Relaxed crystal structures

In11S16 (P-4m2), relaxed in r2SCAN+rVV10:
{"group": "P-4m2", "cell": {"a": 7.713, "c": 10.677}, "sites": [["In", "1a", 0, 0, 0], ["In", "2g", 0, 0.5, 0.256], ["In", "4j", 0.27, 0, 0.3788], ["In", "4k", 0.2531, 0.5, 0.8644], ["S", "4j", 0.2231, 0, 0.6228], ["S", "4j", 0.2667, 0, 0.1279], ["S", "4k", 0.24, 0.5, 0.6279], ["S", "4k", 0.2644, 0.5, 0.1148]]}

Hg2SeS (P-4m2), relaxed in r2SCAN+rVV10:
{"group": "P-4m2", "cell": {"a": 4.255, "c": 6.024}, "sites": [["Hg", "2g", 0, 0.5, 0.2624], ["Se", "1a", 0, 0, 0], ["S", "1c", 0.5, 0.5, 0.5]]}

In3Se2S2 (C2/m), relaxed in r2SCAN+rVV10:
{"group": "C2/m", "cell": {"a": 12.798, "b": 3.866, "c": 6.715, "beta": 98.02}, "sites": [["In", "2a", 0, 0, 0], ["In", "4i", 0.2574, 0, 0.749], ["Se", "4i", 0.122, 0, 0.3819], ["S", "4i", 0.3691, 0, 0.1135]]}

In3Se2S2 (R-3m), relaxed in r2SCAN+rVV10:
{"group": "R-3m", "cell": {"a": 3.92, "c": 37.392}, "sites": [["In", "3a", 0, 0, 0], ["In", "6c", 0, 0, 0.4231], ["S", "6c", 0, 0, 0.2926], ["Se", "6c", 0, 0, 0.1255]]}

KPb4S5 (C2/m), relaxed in r2SCAN+rVV10:
{"group": "C2/m", "cell": {"a": 13.924, "b": 4.171, "c": 10.385, "beta": 119.96}, "sites": [["K", "2a", 0, 0, 0], ["Pb", "4i", 0.2043, 0, 0.8032], ["Pb", "4i", 0.401, 0, 0.6018], ["S", "2c", 0, 0, 0.5], ["S", "4i", 0.2019, 0, 0.3159], ["S", "4i", 0.3901, 0, 0.1096]]}

NaPb4S5 (Immm), relaxed in r2SCAN+rVV10:
{"group": "Immm", "cell": {"a": 4.129, "b": 5.787, "c": 20.802}, "sites": [["Na", "2a", 0, 0, 0], ["Pb", "4i", 0, 0, 0.1959], ["Pb", "4i", 0, 0, 0.4042], ["S", "2d", 0.5, 0, 0.5], ["S", "4j", 0.5, 0, 0.1007], ["S", "4j", 0.5, 0, 0.3028]]}

KPb4S5 (I4/m), relaxed in r2SCAN+rVV10:
{"group": "I4/m", "cell": {"a": 9.385, "c": 5.895}, "sites": [["K", "2a", 0, 0, 0], ["Pb", "8h", 0.2035, 0.4016, 0], ["S", "2b", 0, 0, 0.5], ["S", "8h", 0.3146, 0.1007, 0]]}
